Relaxed crystal structures

Li7VN4 (I-42m), relaxed in r2SCAN:
{"group": "I-42m", "cell": {"a": 4.798, "c": 9.461}, "sites": [["V", "2a", 0, 0, 0], ["Li", "2b", 0, 0, 0.5], ["Li", "4c", 0, 0.5, 0], ["Li", "4d", 0, 0.5, 0.25], ["Li", "4e", 0, 0, 0.2627], ["N", "8i", 0.2193, 0.2193, 0.1129]]}

Li5SiN3 (Imm2), relaxed in r2SCAN:
{"group": "Imm2", "cell": {"a": 3.187, "b": 10.008, "c": 4.748}, "sites": [["Si", "2a", 0, 0, 0], ["N", "2b", 0, 0.5, 0.7261], ["N", "4d", 0, 0.147, 0.8121], ["Li", "2a", 0, 0, 0.5082], ["Li", "4d", 0, 0.3395, 0.06], ["Li", "4d", 0, 0.3145, 0.5559]]}

Li3BN2 (I-42d), relaxed in r2SCAN:
{"group": "I-42d", "cell": {"a": 4.403, "c": 8.371}, "sites": [["B", "4a", 0, 0, 0], ["Li", "4b", 0, 0, 0.5], ["Li", "8c", 0, 0, 0.2668], ["N", "8d", 0.1849, 0.25, 0.125]]}

Li7NbN4 (I-42m), relaxed in r2SCAN:
{"group": "I-42m", "cell": {"a": 4.932, "c": 9.714}, "sites": [["Nb", "2a", 0, 0, 0], ["Li", "2b", 0, 0, 0.5], ["Li", "4c", 0, 0.5, 0], ["Li", "4d", 0, 0.5, 0.25], ["Li", "4e", 0, 0, 0.2694], ["N", "8i", 0.2299, 0.2299, 0.1163]]}

Li7VN4 (P-43m), relaxed in r2SCAN:
{"group": "P-43m", "cell": {"a": 4.785}, "sites": [["V", "1a", 0, 0, 0], ["Li", "1b", 0.5, 0.5, 0.5], ["Li", "3c", 0, 0.5, 0.5], ["Li", "3d", 0.5, 0, 0], ["N", "4e", 0.2218, 0.2218, 0.2218]]}
